Relaxed surfaces of ZnSnO2 (Pbca)

Miller indices refer to the conventional cell with roughly a = 17.9 Å, b = 5.6 Å, c = 5.2 Å. A slab's termination, or an adsorbate's site, needn't be the most stable one. Unless it was free, the lattice is the bulk crystal's, which may come from another functional.

A (100) slab (16 O, 8 Sn and 8 Zn atoms), relaxed in r2SCAN:
32
Lattice="5.2048 0 0 0 5.6075 0 0 0 28.8752" pbc="T T F"
Sn 3.989 0.233 7.141
Sn 1.386 2.57 7.141
O 0.699 0.703 7.788
O 3.302 2.101 7.788
O 0.868 3.351 9.077
O 3.471 5.061 9.077
Zn 4.088 3.174 9.205
Zn 1.485 5.237 9.205
Zn 4.089 0.369 10.724
Zn 1.486 2.435 10.724
O 0.869 0.549 10.852
O 3.471 2.255 10.852
O 0.7 3.518 12.136
O 3.302 4.893 12.136
Sn 3.996 3.035 12.788
Sn 1.393 5.376 12.788
Sn 3.811 0.231 16.087
Sn 1.209 2.573 16.087
O 1.903 0.714 16.739
O 4.505 2.09 16.739
O 1.734 3.353 18.024
O 4.336 5.059 18.024
Zn 3.718 3.173 18.151
Zn 1.116 5.239 18.151
Zn 3.72 0.37 19.67
Zn 1.117 2.434 19.67
O 1.734 0.547 19.798
O 4.336 2.257 19.798
O 1.903 3.507 21.087
O 4.505 4.905 21.087
Sn 3.819 3.037 21.734
Sn 1.216 5.374 21.734
